Relaxed surfaces of Al3Co2Au3 (P4/mmm)

Miller indices refer to the conventional cell with roughly a = 2.9 Å, c = 13.1 Å. A slab's termination, or an adsorbate's site, needn't be the most stable one. Unless it was free, the lattice is the bulk crystal's, which may come from another functional.

A (001) slab (3 Al, 3 Au and 2 Co atoms, net moment 1.4 μB), relaxed in r2SCAN with the first 3 atoms held:
8
Lattice="2.932 0 0 0 2.932 0 0 0 25.1928" pbc="T T F"
Al 0 0 11.532
Co 1.466 1.466 12.949
Al 0 0 14.256
Au 1.466 1.466 7.095
Al 0 0 8.774
Co 1.466 1.466 10.145
Au 1.466 1.466 15.964
Au 0 0 18.048

A (001) slab (12 Al, 12 Au and 8 Co atoms, net moment 5.4 μB), relaxed in r2SCAN:
32
Lattice="2.932 0 0 0 11.728 0 0 0 27.3219" pbc="T T F"
Au 0 8.815 7.301
Au 0 11.71 7.301
Au 1.466 1.555 9.189
Au 1.466 4.398 9.167
Au 1.466 7.241 9.189
Au 1.466 10.262 9.341
Al 0 0.063 10.943
Al 0 2.972 10.911
Al 0 5.824 10.911
Al 0 8.733 10.943
Co 1.466 1.504 12.246
Co 1.466 7.292 12.246
Co 1.466 10.262 12.204
Co 1.466 4.398 12.294
Al 0 8.798 13.645
Al 0 11.726 13.645
Al 0 2.934 13.677
Al 0 5.862 13.677
Co 1.466 10.262 15.028
Co 1.466 1.428 15.076
Co 1.466 4.398 15.118
Co 1.466 7.368 15.076
Al 0 2.869 16.379
Al 0 5.927 16.379
Al 0 8.836 16.411
Al 0 11.688 16.411
Au 1.466 4.398 17.981
Au 1.466 1.377 18.133
Au 1.466 7.419 18.133
Au 1.466 10.262 18.154
Au 0 2.951 20.021
Au 0 5.846 20.021
